Relaxed surfaces of VCuIn2Se4 (C2)

Miller indices refer to the conventional cell with roughly a = 11.8 Å, b = 5.5 Å, c = 7.0 Å, beta = 119.5°. A slab's termination, or an adsorbate's site, needn't be the most stable one. Unless it was free, the lattice is the bulk crystal's, which may come from another functional.

A (001) slab (3 Cu, 6 In, 12 Se and 3 V atoms), relaxed in r2SCAN+rVV10 with the first 10 atoms held:
24
Lattice="5.4712 0 0 -2.7356 5.9269 0 0 0 31.4139" pbc="T T F"
In 2.621 4.721 11.74
In -0.114 1.669 13.477
Se -0.049 4.643 13.839
Se 2.873 2.401 15.245
V -1.337 4.26 15.707
Cu 1.409 4.26 15.707
Se 0.138 0.192 16.169
Se -0.049 3.877 17.575
In 2.621 0.923 17.937
In 2.621 3.799 19.674
In -0.257 5.398 7.33
Se 2.704 2.483 7.62
Se 0.154 0.263 9.062
V 1.43 2.13 9.476
Cu 4.168 2.144 9.479
Se 0.166 3.996 9.949
Se 2.712 1.774 11.355
Se -0.023 0.819 20.059
Se 0.166 4.523 21.464
Cu 1.432 0.449 21.935
V 4.165 0.462 21.937
Se 2.889 2.329 22.352
Se -0.031 0.11 23.794
In -0.257 3.122 24.084
